Relaxed surfaces of Cu2O (Pn-3m)

Miller indices refer to the conventional cell with roughly a = 4.2 Å. A slab's termination, or an adsorbate's site, needn't be the most stable one. Unless it was free, the lattice is the bulk crystal's, which may come from another functional.

A (111) slab (40 Cu and 20 O atoms), relaxed in r2SCAN:
60
Lattice="6.0043 0 0 0 10.3997 0 0 0 25.1705" pbc="T T F"
O 5.651 0.054 7.13
O 3.381 5.254 7.13
Cu 4.836 4.368 7.728
Cu 4.196 9.568 7.728
Cu 5.962 1.711 7.783
Cu 1.991 4.285 7.785
Cu 3.069 6.911 7.783
Cu 1.036 9.485 7.785
Cu 3.609 2.324 8.073
Cu 5.422 7.524 8.073
O 0.377 3.465 8.219
O 2.65 8.665 8.219
O 2.801 1.487 9.58
O 0.226 6.687 9.58
Cu 0.169 3.345 10.08
Cu 2.858 8.545 10.08
Cu 4.274 0.602 10.224
Cu 1.288 0.652 10.156
Cu 4.757 5.802 10.224
Cu 1.739 5.852 10.156
Cu 2.964 3.176 10.34
Cu 0.063 8.376 10.34
O 3.218 4.955 10.773
O 5.813 10.155 10.773
O 5.982 3.217 11.925
O 3.049 8.417 11.925
Cu 1.476 2.346 12.6
Cu 4.465 2.363 12.596
Cu 0.021 4.94 12.628
Cu 3.086 5.012 12.591
Cu 1.551 7.546 12.6
Cu 4.566 7.563 12.596
Cu 3.006 10.14 12.628
Cu 5.945 10.212 12.591
O 2.972 1.48 13.286
O 0.055 6.68 13.286
O 3.009 5.022 14.413
O 0.018 10.222 14.413
Cu 4.542 4.084 14.858
Cu 4.49 9.284 14.858
Cu 0.024 1.562 15.008
Cu 1.496 4.15 14.979
Cu 3.003 6.762 15.008
Cu 1.531 9.35 14.979
Cu 3.067 1.741 15.126
Cu 5.964 6.94 15.126
O 0.026 3.278 15.636
O 3 8.478 15.636
O 3.165 2.095 16.969
O 5.866 7.294 16.969
Cu 5.649 4.459 17.076
Cu 3.382 9.659 17.076
Cu 1.674 1.094 17.426
Cu 3.11 3.892 17.442
Cu 1.353 6.294 17.426
Cu 5.921 9.092 17.442
Cu 4.689 1.195 17.495
Cu 4.342 6.395 17.495
O 0.165 0.36 18.1
O 2.862 5.56 18.1

A (110) slab (40 Cu and 20 O atoms), relaxed in r2SCAN:
60
Lattice="6.0043 0 0 0 8.4913 0 0 0 29.1506" pbc="T T F"
Cu 3.002 0.403 8.027
Cu 0 8.088 8.027
O 3.002 3.344 8.332
O 0 5.148 8.332
Cu 1.563 2.286 8.552
Cu 4.441 2.286 8.552
Cu 1.439 6.206 8.552
Cu 4.565 6.206 8.552
O 0 1.337 8.754
O 3.002 7.154 8.754
Cu 3.002 4.207 9.944
Cu 0 4.284 9.944
Cu 0 0.288 10.346
Cu 3.002 8.203 10.346
O 0 3.239 11.483
O 3.002 5.253 11.483
O 3.002 1.066 11.628
Cu 1.504 2.157 11.58
Cu 4.5 2.157 11.58
Cu 1.498 6.335 11.58
Cu 4.506 6.335 11.58
O 0 7.425 11.628
Cu 3.002 4.212 12.996
Cu 0 4.279 12.996
Cu 3.002 0.025 13.143
Cu 0 8.466 13.143
O 3.002 3.186 14.524
O 0 5.306 14.524
O 0 1.06 14.627
Cu 1.501 2.123 14.575
Cu 4.503 2.123 14.575
Cu 1.501 6.368 14.575
Cu 4.503 6.368 14.575
O 3.002 7.431 14.627
Cu 0 4.22 16.007
Cu 3.002 4.271 16.007
Cu 0 0.033 16.155
Cu 3.002 8.458 16.155
O 0 3.18 17.522
O 3.002 5.312 17.522
Cu 1.498 2.089 17.571
Cu 4.506 2.089 17.571
Cu 1.504 6.402 17.571
Cu 4.5 6.402 17.571
O 3.002 1.007 17.667
O 0 7.484 17.667
Cu 3.002 3.958 18.805
Cu 0 4.534 18.805
Cu 0 0.038 19.206
Cu 3.002 8.453 19.206
O 3.002 2.908 20.396
O 0 5.583 20.396
Cu 1.439 1.96 20.599
Cu 4.565 1.96 20.599
Cu 1.563 6.531 20.599
Cu 4.441 6.531 20.599
O 0 0.902 20.819
O 3.002 7.589 20.819
Cu 0 3.842 21.123
Cu 3.002 4.649 21.123

A (221) slab (64 Cu and 32 O atoms), relaxed in r2SCAN:
96
Lattice="6.0043 0 0 0 18.0128 0 0 0 25.4617" pbc="T T F"
O 0 4.866 7.235
O 3.002 13.319 7.45
Cu 1.512 5.781 7.619
Cu 4.493 5.781 7.619
O 3.002 6.798 7.799
Cu 1.576 14.287 7.949
Cu 4.428 14.287 7.949
Cu 3.002 16.262 7.94
Cu 0 17.035 8.173
Cu 0 3.449 8.347
O 0 15.153 8.326
Cu 3.002 4.161 8.548
O 0 8.535 8.503
Cu 3.002 11.918 8.597
Cu 0 11.411 8.987
Cu 1.446 9.452 9.061
Cu 4.558 9.452 9.061
O 3.002 17.761 9.105
Cu 1.453 0.731 9.173
Cu 4.552 0.731 9.173
O 0 1.839 9.302
O 3.002 10.339 9.537
Cu 3.002 7.083 9.601
Cu 0 7.126 9.666
Cu 0 15.661 10.158
O 3.002 3.448 10.318
Cu 3.002 16.29 10.339
O 0 12.578 10.478
Cu 1.498 4.523 10.599
Cu 4.506 4.523 10.599
O 0 5.609 10.76
Cu 1.516 13.553 10.825
Cu 4.488 13.553 10.825
Cu 0 2.175 11.134
O 3.002 14.602 11.124
Cu 3.002 10.962 11.283
Cu 3.002 1.994 11.41
O 3.002 7.509 11.414
Cu 0 11.064 11.55
O 0 16.473 11.824
Cu 1.506 8.485 11.918
Cu 4.498 8.485 11.918
Cu 1.503 17.487 12.185
Cu 4.501 17.487 12.185
O 0 9.442 12.434
O 3.002 0.517 12.503
Cu 3.002 6.013 12.496
Cu 0 6.055 12.534
Cu 3.002 14.96 12.928
O 0 2.485 12.959
O 3.002 11.573 13.028
Cu 0 15.002 12.966
Cu 1.499 3.528 13.277
Cu 4.505 3.528 13.277
Cu 1.496 12.529 13.544
Cu 4.508 12.529 13.544
O 3.002 4.542 13.638
Cu 3.002 9.951 13.911
O 0 13.505 14.048
Cu 0 1.008 14.052
Cu 0 10.053 14.179
Cu 3.002 0.827 14.328
O 0 6.412 14.338
Cu 1.486 7.462 14.636
Cu 4.519 7.462 14.636
O 3.002 15.406 14.702
Cu 1.504 16.492 14.863
Cu 4.5 16.492 14.863
O 3.002 8.437 14.984
Cu 0 4.725 15.123
O 0 17.567 15.143
Cu 3.002 5.354 15.303
Cu 3.002 13.889 15.796
O 0 10.676 15.925
Cu 0 13.932 15.861
O 3.002 1.163 16.16
Cu 1.549 2.271 16.289
Cu 4.455 2.271 16.289
O 0 3.254 16.356
Cu 1.556 11.562 16.4
Cu 4.448 11.562 16.4
Cu 3.002 9.604 16.474
Cu 0 9.097 16.865
Cu 0 16.854 16.914
O 3.002 12.48 16.959
O 3.002 5.862 17.135
Cu 3.002 17.566 17.115
Cu 3.002 3.98 17.288
Cu 0 4.752 17.522
Cu 1.426 6.728 17.513
Cu 4.578 6.728 17.513
O 0 14.217 17.663
Cu 1.491 15.234 17.843
Cu 4.514 15.234 17.843
O 0 7.696 18.012
O 3.002 16.149 18.226

A (211) slab (48 Cu and 24 O atoms), relaxed in r2SCAN with the first 24 atoms held:
72
Lattice="9.4936 0 0 1.8987 9.3018 0 0 0 23.673" pbc="T T F"
Cu 0 0 10.537
O 1.424 1.163 10.537
Cu 7.595 2.325 10.537
O 4.272 3.488 10.537
Cu 5.696 4.651 10.537
O 7.12 5.814 10.537
Cu 3.797 6.976 10.537
O 9.968 8.139 10.537
Cu 2.848 0.388 11.403
Cu 0.949 2.713 11.403
Cu 8.544 5.038 11.403
Cu 6.645 7.364 11.403
Cu 5.696 0.775 12.27
O 7.12 1.938 12.27
Cu 3.797 3.101 12.27
O 9.968 4.263 12.27
Cu 1.899 5.426 12.27
O 3.323 6.589 12.27
Cu 9.494 7.751 12.27
O 6.171 8.914 12.27
Cu 8.544 1.163 13.136
Cu 6.645 3.488 13.136
Cu 4.747 5.814 13.136
Cu 2.848 8.139 13.136
O 10.947 9.139 7.009
O 5.472 4.34 7.129
O 8.149 6.898 7.156
Cu 9.382 8.247 7.189
O 2.912 1.887 7.327
Cu 4.249 3.021 7.338
Cu 9.603 5.879 7.644
Cu 6.116 1.2 7.679
Cu 8.587 1.269 7.957
Cu 6.824 3.563 8.009
Cu 2.679 8.256 8.007
Cu 4.843 5.745 8.066
O 1.556 5.132 8.607
O 4.098 7.306 8.738
Cu 7.468 6.437 8.794
Cu 2.141 1.615 8.874
O 8.256 2.807 8.894
Cu 9.808 3.795 8.919
Cu 5.534 8.436 8.881
O 5.074 0.243 8.972
Cu 2.927 4.242 9.477
Cu 10.654 6.586 9.745
Cu 8.453 8.81 9.747
Cu 4.63 1.847 9.761
O 0.61 0.504 13.763
O 6.3 5.151 13.771
Cu 2.072 1.627 14.03
Cu 7.757 6.285 14.024
O 3.509 2.816 14.076
Cu 9.643 3.849 14.065
O 9.189 7.48 14.074
Cu 5.838 8.499 14.063
Cu 4.981 2.07 14.924
Cu 3.048 4.436 14.855
Cu 10.655 6.722 14.918
Cu 8.759 9.1 14.868
Cu 6.094 4.363 15.558
Cu 2.256 9.036 15.555
Cu 7.763 2.402 15.72
Cu 3.945 7.046 15.7
O 6.348 1.269 15.792
O 9.296 3.451 15.846
O 2.53 5.911 15.772
O 5.483 8.089 15.84
Cu 8.312 5.033 16.148
Cu 2.589 0.358 16.155
Cu 0.957 2.012 16.21
Cu 6.646 6.657 16.207
